Relaxed structures: Ra2MgSb2

One point defect at a time was put into Ra2MgSb2: Mg vacancy; Sb vacancy; Sb interstitial. The perfect cell has 30 atoms. Its lattice was held, and the atoms relaxed.

Ra2MgSb2 (Ibam), relaxed in r2SCAN:
{"group": "Ibam", "cell": {"a": 7.631, "b": 14.743, "c": 7.216}, "sites": [["Mg", "4a", 0, 0, 0.25], ["Ra", "8j", 0.1876, 0.3586, 0.5], ["Sb", "8j", 0.2079, 0.1102, 0.5]]}

Ra2MgSb2 (Ibam), relaxed in PBEsol:
{"group": "Ibam", "cell": {"a": 7.522, "b": 14.547, "c": 7.121}, "sites": [["Mg", "4a", 0, 0, 0.25], ["Ra", "8j", 0.1884, 0.359, 0.5], ["Sb", "8j", 0.2103, 0.1114, 0.5]]}

A neutral Mg vacancy in Ra2MgSb2 (Ibam), 30-atom cell, relaxed in r2SCAN:
{"group": "C2", "cell": {"a": 10.503, "b": 14.743, "c": 16.326, "beta": 105.53}, "sites": [["Mg", "2b", 0, 0.2466, 0.5], ["Mg", "4c", 0.1622, 0.2481, 0.3326], ["Mg", "4c", 0.1738, 0.7522, 0.8293], ["Ra", "4c", 0.0338, 0.3943, 0.1464], ["Ra", "4c", 0.0463, 0.6041, 0.6452], ["Ra", "4c", 0.107, 0.8861, 0.1651], ["Ra", "4c", 0.1294, 0.1049, 0.6891], ["Ra", "4c", 0.2063, 0.8875, 0.4755], ["Ra", "4c", 0.2367, 0.1233, 0.9811], ["Sb", "4c", 0.0482, 0.6396, 0.1615], ["Sb", "4c", 0.0617, 0.3554, 0.6533], ["Sb", "4c", 0.1049, 0.1394, 0.1792], ["Sb", "4c", 0.1141, 0.8581, 0.6766], ["Sb", "4c", 0.2203, 0.1368, 0.4854], ["Sb", "4c", 0.23, 0.8719, 0.9765]]}

A neutral Mg vacancy in Ra2MgSb2 (Ibam), 30-atom cell, relaxed in PBEsol:
{"group": "C2", "cell": {"a": 10.358, "b": 14.547, "c": 16.106, "beta": 105.58}, "sites": [["Mg", "2b", 0, 0.2469, 0.5], ["Mg", "4c", 0.1624, 0.2483, 0.3322], ["Mg", "4c", 0.1736, 0.752, 0.8298], ["Ra", "4c", 0.0348, 0.3938, 0.1463], ["Ra", "4c", 0.0466, 0.6048, 0.6459], ["Ra", "4c", 0.1075, 0.8857, 0.1661], ["Ra", "4c", 0.1287, 0.1057, 0.689], ["Ra", "4c", 0.2076, 0.8876, 0.4765], ["Ra", "4c", 0.236, 0.1227, 0.9814], ["Sb", "4c", 0.0498, 0.639, 0.1604], ["Sb", "4c", 0.0635, 0.3569, 0.6545], ["Sb", "4c", 0.1036, 0.1379, 0.1781], ["Sb", "4c", 0.1119, 0.8594, 0.6763], ["Sb", "4c", 0.2223, 0.136, 0.4863], ["Sb", "4c", 0.2293, 0.8718, 0.9778]]}

A neutral Sb vacancy in Ra2MgSb2 (Ibam), 30-atom cell, relaxed in r2SCAN:
29
Lattice="-3.8155 7.3715 -3.6081 -3.8155 -7.3715 -3.6081 -7.6311 0 14.4323" pbc="T T T"
Mg -7.558 0.063 -5.254
Ra -5.253 -2.204 -3.595
Mg -7.587 0.027 -1.938
Sb -6.028 -1.606 -0.062
Sb -9.157 1.65 -0.085
Ra -6.318 -5.313 0.021
Ra -2.366 -2.028 0.043
Sb -5.437 5.7 -0.017
Sb -1.565 1.595 0.068
Ra -5.266 2.075 0.104
Mg -7.646 -0.022 1.767
Ra -9.078 -5.293 3.61
Ra -5.28 -2.078 3.598
Sb -9.222 -1.633 3.581
Sb -6.097 1.643 3.599
Ra -9.998 2.08 3.574
Ra -6.209 5.316 3.574
Mg -7.654 -0.005 5.411
Ra -12.852 2.083 7.109
Sb -9.902 -5.728 7.224
Ra -10.011 -2.064 7.212
Sb -6.065 -1.64 7.209
Sb -9.222 1.643 7.225
Ra -9.065 5.291 7.216
Sb -13.677 -1.613 7.291
Mg -7.635 -0.025 9.012
Ra -9.897 2.095 10.829
Sb -9.238 -1.624 10.863
Mg -7.621 -0.028 12.661

A neutral Sb vacancy in Ra2MgSb2 (Ibam), 30-atom cell, relaxed in PBEsol:
29
Lattice="-3.7612 7.2735 -3.5603 -3.7612 -7.2735 -3.5603 -7.5224 0 14.2411" pbc="T T T"
Mg -7.431 0.082 -5.168
Ra -5.18 -2.197 -3.547
Mg -7.456 0.052 -1.929
Sb -5.921 -1.593 -0.07
Sb -9.03 1.66 -0.092
Ra -6.241 -5.242 0.025
Sb -5.369 5.615 -0.016
Ra -2.323 -2.01 0.052
Sb -1.567 1.569 0.069
Ra -5.195 2.049 0.121
Mg -7.539 -0.02 1.741
Sb -9.105 -1.634 3.532
Ra -9.85 2.043 3.521
Ra -6.111 5.267 3.52
Ra -8.951 -5.233 3.563
Ra -5.209 -2.031 3.552
Sb -6.01 1.654 3.555
Mg -7.548 -0.004 5.343
Ra -12.674 2.047 7.001
Sb -9.756 -5.629 7.127
Ra -9.863 -2.03 7.109
Sb -5.959 -1.641 7.112
Sb -9.113 1.642 7.135
Ra -8.939 5.226 7.119
Sb -13.469 -1.614 7.202
Mg -7.526 -0.031 8.891
Sb -9.127 -1.626 10.719
Ra -9.758 2.047 10.687
Mg -7.512 -0.038 12.494

A neutral Sb interstitial in Ra2MgSb2 (Ibam), 30-atom cell, spin-polarized, relaxed in r2SCAN:
{"group": "C2", "cell": {"a": 10.503, "b": 14.743, "c": 16.326, "beta": 105.53}, "sites": [["Mg", "2a", 0, 0.923, 0], ["Mg", "2b", 0, 0.4177, 0.5], ["Mg", "4c", 0.1676, 0.4186, 0.3369], ["Mg", "4c", 0.1726, 0.9186, 0.8334], ["Ra", "4c", 0.043, 0.0573, 0.6437], ["Ra", "4c", 0.0523, 0.2571, 0.1679], ["Ra", "4c", 0.1215, 0.558, 0.6854], ["Ra", "4c", 0.1268, 0.781, 0.19], ["Ra", "4c", 0.2075, 0.5668, 0.9767], ["Ra", "4c", 0.2083, 0.7742, 0.4783], ["Sb", "2a", 0, 0.3901, 0], ["Sb", "4c", 0.0545, 0.307, 0.6487], ["Sb", "4c", 0.0588, 0.0223, 0.1562], ["Sb", "4c", 0.1133, 0.8064, 0.6801], ["Sb", "4c", 0.1214, 0.5367, 0.1916], ["Sb", "4c", 0.2185, 0.8124, 0.9887], ["Sb", "4c", 0.2238, 0.5264, 0.4893]]}

A neutral Sb interstitial in Ra2MgSb2 (Ibam), 30-atom cell, spin-polarized, relaxed in PBEsol (doubtful):
{"group": "C2", "cell": {"a": 10.358, "b": 14.547, "c": 16.106, "beta": 105.58}, "sites": [["Mg", "2a", 0, 0.9213, 0], ["Mg", "2b", 0, 0.4171, 0.5], ["Mg", "4c", 0.1662, 0.4175, 0.3368], ["Mg", "4c", 0.1748, 0.9181, 0.8346], ["Ra", "4c", 0.0441, 0.056, 0.6448], ["Ra", "4c", 0.0509, 0.2591, 0.1664], ["Ra", "4c", 0.1231, 0.557, 0.6852], ["Ra", "4c", 0.1245, 0.78, 0.1896], ["Ra", "4c", 0.2084, 0.7738, 0.4783], ["Ra", "4c", 0.2136, 0.5697, 0.9771], ["Sb", "2a", 0, 0.3996, 0], ["Sb", "4c", 0.0573, 0.3048, 0.6498], ["Sb", "4c", 0.0573, 0.0235, 0.1563], ["Sb", "4c", 0.1129, 0.8047, 0.6804], ["Sb", "4c", 0.1144, 0.5354, 0.1889], ["Sb", "4c", 0.2248, 0.8128, 0.9919], ["Sb", "4c", 0.2257, 0.5269, 0.4898]]}
